Relaxed point defects in CaSc2O4 (Pnma)

Each is one defect in a periodic cell, named by the atoms that it adds and removes. Nearby atoms may have rearranged, and its site needn't be the most stable one. Unless it was free, the lattice is the bulk crystal's, which may come from another functional.

O in place of one Sc atom (Ca16O65Sc31, charge -5), loosely relaxed in r2SCAN+rVV10:
112
Lattice="-9.4004 -6.2625 0 9.4004 -6.2625 0 0 -6.2625 11.0674" pbc="T T T"
O 1.159 -0.877 0.142
O 1.162 -10.139 0.159
O 1.205 -7.081 0.207
O 1.205 -3.943 0.192
O 4.02 -10.136 0.77
O -5.373 -7.15 0.769
O 3.971 -7.072 0.795
O 3.975 -3.922 0.799
Sc -0.693 -10.234 1.144
Sc -0.72 -7.064 1.135
Sc 8.717 -7.07 1.149
Sc -0.706 -3.937 1.146
Sc -3.958 -8.636 1.169
Sc 5.418 -8.637 1.194
Sc 5.379 -5.504 1.227
Sc -4.198 -5.506 1.252
Ca 2.327 -8.8 1.649
Ca -7.07 -8.48 1.632
Ca 2.318 -5.508 1.664
O -2.715 -10.219 1.824
O 6.684 -7.069 1.84
O -2.713 -7.043 1.834
O -2.709 -3.952 1.852
O -0.35 -11.789 2.316
O -0.178 -8.633 2.324
O -0.117 -5.494 2.309
O -0.157 -2.383 2.352
O -4.757 -8.651 3.107
O 4.616 -8.619 3.12
O 4.478 -5.522 3.074
O -4.773 -5.484 3.181
O 2.101 -9.919 3.642
O -7.294 -7.365 3.64
O 2.001 -7.043 3.577
O 2.004 -3.969 3.57
Ca -2.226 -11.79 3.803
Ca -2.36 -8.652 3.768
Ca 7.023 -8.643 3.814
Ca -2.366 -5.497 3.776
Ca 0.963 -11.784 4.126
Sc -5.41 -10.193 4.301
Sc 3.986 -10.177 4.308
Sc -8.706 -8.668 4.263
Sc 0.636 -8.641 4.254
Sc -5.388 -7.093 4.298
Sc 3.958 -7.077 4.308
Sc 0.727 -5.508 4.273
O -0.642 -10.271 4.567
O -0.669 -6.93 4.551
O -0.765 -13.461 4.679
O -0.737 -3.958 4.656
O -3.553 -10.363 5.172
O 5.888 -7.087 5.241
O -3.55 -6.925 5.219
O 5.916 -10.169 5.266
O 3.511 -11.747 5.734
O -5.868 -11.785 5.762
O -5.734 -8.66 5.777
O -1.855 -8.625 5.849
O 3.584 -8.613 5.794
O 0.802 -8.616 6.349
O 0.79 -5.483 6.343
O 0.826 -14.922 6.361
O 0.783 -11.805 6.436
Sc -0.595 -13.285 6.712
Sc -3.925 -11.77 6.654
Sc 5.464 -11.762 6.671
Sc 8.778 -10.227 6.746
Sc -0.733 -10.125 6.676
Sc -3.679 -8.633 6.692
Sc 5.489 -8.632 6.695
Sc -0.755 -7.161 6.721
Ca 2.47 -13.35 7.149
Ca -6.93 -10.194 7.176
Ca 2.355 -10.212 7.169
Ca 2.361 -7.06 7.193
O -1.924 -14.912 7.438
O -1.946 -11.767 7.389
O -1.952 -5.499 7.417
O -4.446 -13.332 7.911
O 4.935 -13.326 7.879
O -4.436 -10.204 7.885
O 4.913 -10.199 7.898
O -1.895 -8.622 8.053
O 0.227 -16.484 8.64
O 0.272 -10.234 8.608
O 0.295 -7.019 8.606
O 0.183 -13.344 8.661
O 2.775 -14.896 9.09
O -6.601 -11.755 9.088
O 2.781 -11.78 9.102
O 2.76 -8.636 9.103
Ca -2.267 -13.331 9.31
Ca 7.138 -10.207 9.328
Ca -2.287 -10.239 9.43
Ca -2.281 -7.027 9.444
Sc 0.77 -14.906 9.833
Sc -5.345 -13.335 9.785
Sc 4.063 -13.336 9.782
Sc 0.786 -11.767 9.823
Sc -5.322 -10.198 9.781
Sc 4.038 -10.196 9.788
Sc 0.72 -8.629 9.788
Sc -8.548 -11.774 9.917
O -3.91 -14.922 10.146
O -3.949 -11.782 10.207
O 5.462 -11.749 10.201
O -3.936 -8.613 10.192
O -1.173 -14.884 10.749
O 8.286 -11.753 10.748
O -1.115 -11.784 10.756
O -1.156 -8.658 10.823

O in place of one Sc atom (Ca16O65Sc31, charge -2, atomic moments summing to 0.9 μB), loosely relaxed in r2SCAN+rVV10:
112
Lattice="-9.4004 -6.2625 0 9.4004 -6.2625 0 0 -6.2625 11.0674" pbc="T T T"
O 1.161 -10.168 0.242
O -8.243 -7.06 0.227
O 1.166 -7.036 0.236
O 1.158 -3.922 0.227
O 3.941 -10.146 0.836
O -5.451 -7.067 0.83
O 3.948 -7.046 0.833
O 3.952 -3.907 0.832
Sc -0.763 -10.185 1.167
Sc -4.019 -8.601 1.233
Sc 5.375 -8.612 1.233
Sc -0.763 -7.041 1.167
Sc 8.64 -7.04 1.165
Sc -0.766 -3.91 1.167
Sc -4.13 -5.476 1.257
Sc 5.385 -5.477 1.276
Ca -7.095 -8.627 1.627
Ca 2.303 -8.599 1.666
Ca 2.303 -5.479 1.703
O -2.742 -10.173 1.888
O -2.752 -7.017 1.882
O 6.656 -7.045 1.882
O -2.755 -3.931 1.882
Ca 2.052 -11.736 2.024
O -0.274 -11.746 2.308
O -0.226 -8.598 2.359
O -0.201 -5.474 2.357
O -0.234 -2.354 2.376
O 4.43 -5.474 3.101
O -4.793 -8.623 3.161
O 4.588 -8.59 3.158
O -4.917 -5.471 3.163
O -7.287 -7.286 3.423
O 2.081 -9.961 3.515
O 1.959 -7.019 3.605
O 1.958 -3.924 3.609
Ca -2.426 -8.587 3.831
Ca 6.98 -8.624 3.819
Ca -2.397 -5.472 3.82
Ca -2.037 -11.729 3.867
Sc -5.455 -10.174 4.32
Sc 3.915 -10.152 4.338
Sc 0.662 -8.72 4.255
Sc -8.704 -8.477 4.265
Sc -5.489 -7.058 4.322
Sc 3.944 -7.034 4.323
Sc 0.669 -5.469 4.267
O -0.762 -7.008 4.675
O -0.754 -3.929 4.675
O -0.874 -13.472 4.78
O -0.866 -9.995 4.761
O 1.129 -12.246 5.267
O -3.55 -10.173 5.286
O 5.881 -10.168 5.284
O -3.532 -7.033 5.28
O 5.856 -7.034 5.282
O -5.876 -11.735 5.786
O 3.536 -11.717 5.82
O -5.88 -8.607 5.797
O 3.536 -8.592 5.81
O 0.754 -14.895 6.398
O 0.765 -8.592 6.375
O 0.759 -5.473 6.368
O 0.767 -11.707 6.527
Sc -3.947 -11.734 6.676
Sc 5.452 -11.733 6.699
Sc 8.738 -10.183 6.734
Sc -0.738 -10.087 6.736
Sc -3.962 -8.609 6.701
Sc 5.446 -8.595 6.706
Sc -0.662 -7.023 6.733
Sc -0.723 -13.376 6.782
Ca 2.413 -13.326 7.214
Ca -7.007 -10.178 7.214
Ca 2.428 -10.125 7.243
Ca 2.395 -7.027 7.21
O -1.949 -11.737 7.417
O 7.442 -11.738 7.437
O -1.968 -14.881 7.47
O -1.974 -8.579 7.462
O -4.494 -13.295 7.931
O 4.887 -13.301 7.92
O -4.498 -10.172 7.929
O 4.899 -10.168 7.925
O 0.223 -10.191 8.621
O 0.197 -16.447 8.664
O 0.185 -13.311 8.667
O 0.205 -7.036 8.651
O 2.735 -14.865 9.142
O -6.66 -11.737 9.123
O 2.747 -11.739 9.146
O 2.74 -8.609 9.147
Ca -2.303 -7.038 9.349
Ca -2.326 -13.297 9.378
Ca -2.327 -10.18 9.36
Ca 7.106 -10.176 9.35
Sc -5.386 -13.301 9.826
Sc 4.034 -13.298 9.827
Sc -5.39 -10.172 9.827
Sc 4.044 -10.178 9.83
Sc 0.733 -8.608 9.848
Sc 0.737 -14.881 9.868
Sc -8.635 -11.742 9.897
Sc 0.749 -11.741 9.867
O -3.95 -14.871 10.208
O -3.971 -11.734 10.228
O 5.451 -11.739 10.226
O -3.953 -8.606 10.208
O 8.219 -11.743 10.75
O -1.189 -14.859 10.774
O -1.175 -11.736 10.767
O -1.185 -8.628 10.759

O in place of one Sc atom (Ca16O65Sc31, charge -4, atomic moments summing to 0.9 μB), loosely relaxed in r2SCAN+rVV10:
112
Lattice="-9.4004 -6.2625 0 9.4004 -6.2625 0 0 -6.2625 11.0674" pbc="T T T"
O 1.16 -10.137 0.154
O 1.204 -7.075 0.201
O 1.204 -3.942 0.197
O 1.16 -0.874 0.151
O 4.023 -10.136 0.766
O -5.366 -7.146 0.768
O 3.971 -7.069 0.792
O 3.981 -3.927 0.798
Sc -0.698 -10.225 1.146
Sc -0.724 -7.071 1.134
Sc 8.711 -7.063 1.144
Sc -0.712 -3.94 1.14
Sc -3.958 -8.635 1.178
Sc 5.416 -8.634 1.184
Sc -4.191 -5.504 1.247
Sc 5.385 -5.503 1.226
Ca 2.329 -8.803 1.641
Ca -7.066 -8.476 1.633
Ca 2.316 -5.51 1.662
O -2.715 -10.208 1.844
O 6.684 -7.072 1.833
O -2.71 -3.949 1.843
O -2.71 -7.053 1.853
O -0.369 -11.784 2.319
O -0.169 -8.63 2.325
O -0.143 -5.5 2.319
O -0.17 -2.382 2.344
O -4.772 -8.65 3.111
O 4.621 -8.619 3.117
O 4.483 -5.52 3.076
O -4.758 -5.487 3.183
O 2.106 -9.931 3.635
O -7.305 -7.357 3.64
O 1.997 -7.038 3.58
O 1.987 -3.977 3.574
Ca -2.244 -11.782 3.795
Ca -2.369 -8.648 3.819
Ca 7.022 -8.643 3.804
Ca -2.369 -5.501 3.77
Ca 0.941 -11.777 4.115
Sc 0.669 -8.634 4.249
Sc -5.43 -10.201 4.288
Sc 3.992 -10.178 4.301
Sc -8.716 -8.665 4.256
Sc -5.401 -7.082 4.285
Sc 3.962 -7.078 4.303
Sc 0.707 -5.513 4.259
O -0.677 -10.212 4.579
O -0.693 -6.981 4.586
O -0.77 -13.453 4.674
O -0.739 -3.966 4.654
O -3.566 -10.318 5.174
O 5.892 -7.076 5.238
O -3.546 -6.979 5.221
O 5.924 -10.18 5.266
O 3.523 -11.751 5.733
O -5.862 -11.784 5.76
O -5.765 -8.66 5.781
O 3.597 -8.615 5.788
O -1.84 -8.668 6.045
O 0.786 -5.496 6.336
O 0.814 -14.925 6.354
O 0.78 -11.798 6.424
O 0.832 -8.618 6.351
Sc -3.922 -11.77 6.646
Sc -0.607 -13.312 6.704
Sc 5.473 -11.765 6.664
Sc -0.632 -10.197 6.694
Sc 8.769 -10.217 6.74
Sc -3.824 -8.635 6.68
Sc 5.494 -8.632 6.69
Sc -0.671 -7.111 6.742
Ca 2.451 -13.343 7.153
Ca -6.951 -10.202 7.18
Ca 2.404 -10.206 7.172
Ca 2.402 -7.063 7.195
O -1.921 -14.91 7.435
O -1.935 -11.76 7.384
O -1.943 -5.509 7.417
O -4.443 -13.329 7.904
O 4.912 -13.327 7.871
O -4.447 -10.202 7.881
O 4.918 -10.205 7.89
O -1.915 -8.598 7.979
O 0.232 -16.487 8.63
O 0.192 -13.338 8.648
O 0.273 -10.223 8.616
O 0.304 -7.026 8.61
O 2.772 -14.898 9.091
O -6.599 -11.757 9.089
O 2.782 -11.775 9.102
O 2.777 -8.637 9.101
Ca -2.263 -13.333 9.311
Ca 7.143 -10.2 9.33
Ca -2.292 -10.248 9.418
Ca -2.288 -7.007 9.446
Sc 0.767 -14.904 9.829
Sc -5.334 -13.332 9.788
Sc 4.052 -13.337 9.787
Sc 0.788 -11.769 9.828
Sc -5.331 -10.198 9.786
Sc 4.05 -10.196 9.792
Sc 0.752 -8.628 9.806
Sc -8.543 -11.77 9.925
O -3.905 -14.921 10.148
O -3.938 -11.776 10.199
O 5.467 -11.754 10.196
O -3.928 -8.611 10.175
O -1.173 -14.882 10.748
O -1.12 -11.78 10.749
O 8.283 -11.751 10.745
O -1.159 -8.658 10.784

Ca in place of one O atom (Ca17O63Sc32, charge +2), relaxed in r2SCAN+rVV10:
112
Lattice="-9.4004 -6.2625 0 9.4004 -6.2625 0 0 -6.2625 11.0674" pbc="T T T"
O 1.16 -10.168 0.292
O -8.224 -7.033 0.257
O 1.138 -7.034 0.333
O 1.164 -3.897 0.288
O 3.97 -10.172 0.878
O -5.408 -7.032 0.879
O 3.97 -3.895 0.875
O 3.975 -7.049 0.953
Sc 8.617 -7.034 1.144
Sc -0.77 -10.155 1.18
Sc -3.975 -8.609 1.221
Sc -3.971 -5.464 1.225
Sc -0.771 -3.911 1.187
Sc 5.392 -8.622 1.311
Sc -0.747 -7.033 1.262
Sc 5.386 -5.456 1.299
Ca 2.332 -11.739 1.673
Ca -7.068 -8.592 1.676
Ca 2.308 -8.611 1.714
Ca 2.313 -5.464 1.696
O -2.726 -10.176 1.935
O -2.721 -3.897 1.949
O -2.739 -7.035 1.98
O 6.666 -7.035 1.958
O -0.244 -11.736 2.354
O -0.202 -8.622 2.438
O -0.198 -5.444 2.438
O -0.241 -2.33 2.353
O -4.807 -8.676 3.13
O -4.809 -5.391 3.134
O 4.536 -8.6 3.206
O 4.535 -5.468 3.198
O -7.361 -7.033 3.459
O 1.949 -10.169 3.643
O 1.974 -7.035 3.64
O 1.95 -3.893 3.638
Ca -2.342 -8.628 3.845
Ca -2.481 -11.742 3.881
Ca 6.919 -8.586 3.891
Ca -2.341 -5.439 3.85
Sc -5.138 -7.035 4.142
Sc 0.493 -11.582 4.154
Sc -8.911 -8.752 4.154
Sc 0.701 -8.563 4.326
Sc 0.711 -5.5 4.326
Sc -5.449 -10.174 4.383
Sc 3.952 -10.156 4.384
Sc 3.949 -7.03 4.394
O -0.694 -13.296 4.713
O -0.785 -10.146 4.716
O -0.715 -7.03 4.706
O -0.788 -3.922 4.716
O -3.53 -10.167 5.324
O 5.865 -10.159 5.328
O -3.454 -7.031 5.282
O 5.878 -7.031 5.33
Ca 2.034 -13.309 5.543
O 3.57 -11.758 5.795
O -5.885 -11.718 5.824
O -5.817 -8.573 5.783
O 3.519 -8.592 5.819
O 0.744 -14.882 6.381
O 0.756 -11.71 6.382
O 0.743 -8.597 6.401
O 0.749 -5.453 6.404
Sc -0.711 -13.296 6.825
Sc -3.96 -11.72 6.771
Sc 5.457 -11.729 6.758
Sc -0.673 -10.155 6.825
Sc 8.731 -10.173 6.827
Sc -3.94 -8.593 6.754
Sc 5.437 -8.603 6.774
Sc -0.672 -7.028 6.786
Ca 2.387 -10.11 7.206
Ca -7 -10.148 7.258
Ca 2.393 -7.014 7.271
O -1.96 -14.855 7.494
O -1.956 -11.734 7.49
O 7.44 -11.729 7.483
O -1.956 -8.595 7.479
Ca 2.477 -13.207 7.918
O -4.524 -13.293 7.956
O 4.87 -13.289 7.994
O 4.855 -10.191 7.959
O -4.525 -10.135 7.958
O 0.204 -16.403 8.704
O 0.266 -13.283 8.711
O 0.208 -10.19 8.701
O 0.201 -7.031 8.682
O -6.657 -11.722 9.181
O 2.743 -8.608 9.177
O 2.757 -14.856 9.342
Ca -2.317 -13.297 9.411
Ca -2.306 -10.163 9.394
Ca 7.089 -10.171 9.4
Ca -2.25 -7.034 9.372
Sc -5.38 -13.3 9.854
Sc -8.643 -11.729 9.895
Sc -5.367 -10.184 9.874
Sc 4.026 -10.153 9.871
Sc 0.76 -8.596 9.891
Sc 0.725 -14.874 9.973
Sc 4.2 -13.341 10.019
Sc 0.696 -11.704 9.991
O -3.945 -14.861 10.222
O -3.945 -11.738 10.226
O 5.468 -11.734 10.279
O -3.893 -8.631 10.293
O 8.227 -11.729 10.802
O -1.164 -8.602 10.803
O -1.199 -14.852 10.851
O -1.212 -11.738 10.862

Ca in place of one O atom (Ca17O63Sc32, charge +4), loosely relaxed in r2SCAN+rVV10:
112
Lattice="-9.4004 -6.2625 0 9.4004 -6.2625 0 0 -6.2625 11.0674" pbc="T T T"
O 1.17 -10.137 0.247
O -8.238 -7.048 0.226
O 1.135 -7.019 0.291
O 1.176 -3.933 0.263
Sc -3.302 -5.359 0.701
O -5.384 -7.042 0.835
O 3.985 -3.906 0.844
O 3.971 -7.094 0.851
O -5.211 -4.198 0.952
Sc -0.781 -10.168 1.186
Sc -4.005 -8.697 1.162
Sc 8.635 -7.04 1.173
Sc 5.405 -5.524 1.226
Sc 5.383 -8.649 1.285
Sc -0.685 -7.063 1.258
Sc -0.647 -3.854 1.256
Ca 2.112 -11.703 1.505
Ca -7.085 -8.605 1.685
Ca 2.322 -8.606 1.725
Ca 2.333 -5.478 1.68
O -2.752 -10.169 1.938
O 6.663 -7.071 1.936
O -2.799 -6.922 1.98
O -2.66 -3.918 2.014
O -0.16 -11.733 2.363
O -0.214 -8.62 2.42
O -0.141 -5.468 2.444
O -0.112 -2.296 2.397
Ca -4.832 -6.225 2.728
O 4.477 -8.654 3.149
O 4.516 -5.471 3.112
O -4.94 -8.458 3.189
O -7.276 -6.937 3.535
O 2.011 -10.191 3.557
O 1.989 -7.061 3.609
O 2.003 -3.877 3.622
Ca -2.361 -11.729 3.847
Ca -2.418 -8.591 3.875
Ca 6.999 -8.588 3.866
Ca -2.135 -5.421 3.921
Sc 0.709 -11.724 4.272
Sc -5.413 -10.214 4.316
Sc -8.732 -8.619 4.299
Sc 0.666 -8.604 4.302
Sc 3.982 -7.006 4.318
Sc 0.816 -5.478 4.337
Sc 3.84 -9.998 4.521
O -0.705 -13.295 4.656
O -0.721 -10.181 4.671
O -0.715 -7.047 4.709
O -0.679 -3.875 4.705
Sc -5.709 -7.278 4.826
O -3.686 -6.928 5.074
O 5.812 -10.213 5.183
O -3.534 -10.153 5.28
O 5.879 -7.05 5.27
O -5.878 -11.746 5.736
O 3.472 -11.721 5.734
O 3.498 -8.585 5.807
O -5.925 -8.764 5.96
O 0.767 -14.839 6.388
O 0.757 -11.748 6.376
O 0.767 -8.631 6.385
O 0.777 -5.482 6.407
Sc -0.673 -13.293 6.722
Sc -3.955 -11.769 6.721
Sc 5.456 -11.741 6.688
Sc -0.653 -10.188 6.734
Sc 5.477 -8.62 6.729
Sc 8.764 -10.164 6.787
Sc -3.925 -8.678 6.8
Sc -0.636 -7.045 6.783
Ca 2.407 -7.058 7.226
Ca -7.017 -10.231 7.296
Ca 2.35 -10.191 7.298
O -1.962 -14.885 7.414
Ca 2.275 -13.326 7.437
O -1.963 -11.742 7.397
O 7.435 -11.745 7.38
O -1.962 -8.602 7.418
O -4.57 -13.352 7.87
O 4.868 -13.316 7.88
O -4.53 -10.184 7.934
O 4.869 -10.199 7.893
O 0.167 -16.42 8.69
O 0.168 -13.289 8.699
O 0.161 -10.201 8.693
O 0.162 -7.059 8.684
O 2.734 -14.891 9.224
O -6.673 -11.759 9.19
O 2.709 -11.769 9.199
O 2.734 -8.64 9.16
Ca -2.256 -13.366 9.267
Ca -2.245 -10.135 9.259
Ca 7.099 -10.198 9.359
Ca -2.286 -7.049 9.379
Sc 4.07 -13.351 9.84
Sc -5.382 -13.345 9.794
Sc -8.69 -11.751 9.834
Sc 4.036 -10.207 9.813
Sc 0.726 -14.87 9.916
O -3.9 -11.783 9.932
Sc 0.753 -11.734 9.908
Sc -5.373 -10.218 9.861
Sc 0.744 -8.613 9.885
O -3.934 -14.89 10.191
O 5.451 -11.771 10.213
O -3.946 -8.679 10.257
O 8.211 -11.735 10.813
O -1.167 -8.626 10.834
O -1.202 -14.847 10.856
O -1.37 -11.711 10.938

Ca in place of one O atom (Ca17O63Sc32, charge -2), loosely relaxed in r2SCAN+rVV10:
112
Lattice="-9.4004 -6.2625 0 9.4004 -6.2625 0 0 -6.2625 11.0674" pbc="T T T"
O 1.156 -10.168 0.253
O -8.245 -7.056 0.251
O 1.16 -7.053 0.273
O 1.159 -3.908 0.273
O 3.947 -10.184 0.847
O -5.455 -7.039 0.846
O 3.953 -7.042 0.862
O 3.952 -3.917 0.862
Sc -0.732 -10.18 1.222
Sc -4.032 -8.604 1.24
Sc 5.37 -8.62 1.237
Sc -0.771 -7.061 1.219
Sc 8.668 -7.045 1.221
Sc -4.044 -5.482 1.248
Sc 5.416 -5.48 1.231
Sc -0.772 -3.9 1.219
Ca 2.277 -11.744 1.707
Ca -7.117 -8.611 1.702
Ca 2.286 -8.613 1.7
Ca 2.333 -5.481 1.742
O -2.732 -10.162 1.897
O 6.668 -7.061 1.898
O -2.744 -7.04 1.921
O -2.746 -3.923 1.919
O -0.204 -11.744 2.403
O -0.174 -8.593 2.394
O -0.175 -5.48 2.372
O -0.175 -2.368 2.393
O -4.864 -8.597 3.141
O 4.537 -8.622 3.137
O 4.56 -5.478 3.114
O -4.877 -5.479 3.172
O 2.01 -10.154 3.459
O -7.394 -7.069 3.465
O 1.986 -7.027 3.608
O 1.989 -3.933 3.609
Ca -2.311 -11.745 3.829
Ca -2.383 -8.583 3.818
Ca 7.018 -8.639 3.817
Ca -2.449 -5.479 3.882
Sc -5.426 -10.189 4.312
Sc 3.889 -10.17 4.338
Sc -5.514 -7.047 4.344
Sc 3.974 -7.03 4.31
Sc 0.635 -5.479 4.286
Sc 0.759 -11.741 4.394
Sc 0.728 -8.68 4.358
Sc -8.675 -8.545 4.357
O -0.796 -13.379 4.602
O -0.796 -10.107 4.597
O -0.803 -7.014 4.677
O -0.806 -3.947 4.677
O -3.47 -10.175 5.293
O 5.822 -10.194 5.307
O -3.58 -7.025 5.31
O 5.927 -7.046 5.289
O -5.836 -8.715 5.726
O 3.568 -8.501 5.718
O -5.851 -11.741 5.761
O 3.356 -11.737 5.852
O 0.772 -15.109 6.414
O 0.77 -8.381 6.418
O 0.729 -5.481 6.386
Sc -0.76 -13.366 6.628
Sc -0.77 -10.121 6.621
Sc -3.922 -11.743 6.719
Sc -3.9 -8.629 6.705
Sc 5.503 -8.592 6.703
Sc 5.368 -11.74 6.76
Sc 8.683 -10.193 6.761
Sc -0.721 -7.031 6.762
Ca 2.561 -13.798 7.206
Ca -7.036 -10.31 7.203
Ca 2.583 -9.666 7.205
Ca 2.359 -6.917 7.203
Ca 1.417 -11.737 7.353
O -2.015 -14.923 7.536
O -2.009 -11.746 7.515
O 7.34 -11.741 7.493
O -2.017 -8.562 7.539
O 4.802 -13.354 7.919
O -4.543 -13.31 7.92
O -4.548 -10.176 7.919
O 4.804 -10.127 7.92
O 0.275 -13.258 8.602
O 0.262 -10.229 8.608
O 0.134 -16.458 8.712
O 0.133 -7.027 8.714
O 2.721 -14.92 9.217
O -6.687 -11.745 9.153
O 2.718 -8.566 9.222
Ca -2.305 -13.298 9.333
O 2.734 -11.742 9.312
Ca -2.304 -10.186 9.331
Ca 7.095 -10.178 9.387
Ca -2.304 -7.044 9.387
Sc -5.369 -13.299 9.83
Sc -5.374 -10.186 9.832
Sc 0.713 -14.882 9.867
Sc 4.012 -13.311 9.863
Sc -8.679 -11.742 9.908
Sc 4.015 -10.174 9.865
Sc 0.71 -8.608 9.865
Sc 0.724 -11.745 10.056
O -3.954 -14.873 10.227
O -3.947 -11.742 10.224
O 5.442 -11.744 10.207
O -3.955 -8.614 10.224
O -1.177 -14.851 10.803
O -1.187 -11.744 10.82
O 8.206 -11.743 10.847
O -1.177 -8.635 10.806

Ca in place of one O atom (Ca17O63Sc32, charge +3, atomic moments summing to 0.8 μB), loosely relaxed in r2SCAN+rVV10:
112
Lattice="-9.4004 -6.2625 0 9.4004 -6.2625 0 0 -6.2625 11.0674" pbc="T T T"
O 1.176 -10.154 0.242
O -8.235 -7.056 0.228
O 1.15 -7.03 0.282
O 1.173 -3.932 0.266
Sc -3.384 -5.372 0.737
O -5.374 -7.014 0.847
O 3.981 -3.907 0.845
O 3.969 -7.085 0.853
O -5.267 -4.123 0.927
Sc -0.771 -10.173 1.183
Sc -4.006 -8.666 1.201
Sc -0.703 -7.063 1.246
Sc 8.636 -7.044 1.172
Sc 5.403 -5.51 1.227
Sc -0.668 -3.874 1.245
Sc 5.379 -8.639 1.281
Ca 2.15 -11.722 1.51
Ca -7.071 -8.597 1.692
Ca 2.321 -8.616 1.712
Ca 2.33 -5.481 1.678
O -2.744 -10.176 1.934
O 6.663 -7.065 1.932
O -2.731 -6.997 1.996
O -2.674 -3.916 2.027
O -0.171 -11.739 2.363
O -0.178 -8.63 2.405
O -0.136 -5.473 2.441
O -0.136 -2.311 2.394
Ca -4.698 -6.153 2.781
O 4.522 -5.469 3.115
O 4.478 -8.647 3.156
O -4.937 -8.476 3.176
O 2.016 -10.211 3.559
O 1.993 -7.062 3.611
O -7.359 -6.971 3.553
O 2 -3.882 3.615
Ca -2.376 -11.732 3.843
Ca -2.411 -8.591 3.862
Ca 6.996 -8.594 3.858
Ca -2.109 -5.431 3.919
Sc 0.686 -11.728 4.265
Sc -5.411 -10.183 4.318
Sc -8.737 -8.615 4.289
Sc 0.673 -8.608 4.293
Sc 3.979 -6.993 4.323
Sc 0.821 -5.478 4.333
Sc 3.83 -9.984 4.531
O -0.725 -13.3 4.662
O -0.726 -10.176 4.67
O -0.703 -7.055 4.709
O -0.682 -3.883 4.712
Sc -5.749 -7.241 4.79
O -3.671 -6.946 5.108
O 5.807 -10.226 5.171
O -3.523 -10.161 5.272
O 5.876 -7.053 5.271
O -5.883 -11.752 5.747
O 3.469 -11.704 5.749
O 3.496 -8.579 5.819
O -5.91 -8.781 5.93
O 0.768 -14.842 6.385
O 0.752 -11.751 6.372
O 0.767 -8.634 6.383
O 0.778 -5.484 6.404
Sc -0.675 -13.295 6.73
Sc -3.962 -11.758 6.725
Sc 5.457 -11.746 6.69
Sc -0.662 -10.189 6.74
Sc 5.473 -8.613 6.734
Sc 8.767 -10.167 6.791
Sc -3.931 -8.659 6.764
Sc -0.636 -7.049 6.784
Ca 2.41 -7.055 7.242
Ca -7.004 -10.226 7.284
Ca 2.347 -10.191 7.306
O -1.962 -14.887 7.415
Ca 2.286 -13.328 7.425
O -1.966 -11.747 7.402
O 7.436 -11.746 7.382
O -1.962 -8.601 7.413
O -4.567 -13.352 7.873
O 4.864 -13.314 7.883
O -4.529 -10.169 7.92
O 4.88 -10.195 7.898
O 0.172 -16.425 8.689
O 0.169 -13.296 8.694
O 0.164 -10.203 8.689
O 0.17 -7.063 8.683
O 2.735 -14.885 9.213
O -6.677 -11.758 9.184
O 2.712 -11.764 9.199
O 2.735 -8.639 9.166
Ca -2.263 -13.36 9.286
Ca -2.257 -10.147 9.272
Ca 7.098 -10.196 9.361
Ca -2.289 -7.054 9.372
Sc -5.379 -13.332 9.815
Sc 4.063 -13.34 9.841
Sc -8.684 -11.752 9.841
Sc -5.378 -10.208 9.844
Sc 4.037 -10.198 9.819
Sc 0.733 -14.873 9.914
O -3.923 -11.774 9.919
Sc 0.74 -11.743 9.913
Sc 0.745 -8.622 9.887
O -3.937 -14.882 10.208
O 5.452 -11.768 10.211
O -3.943 -8.667 10.251
O -1.193 -14.859 10.842
O 8.212 -11.742 10.806
O -1.17 -8.629 10.828
O -1.335 -11.732 10.92
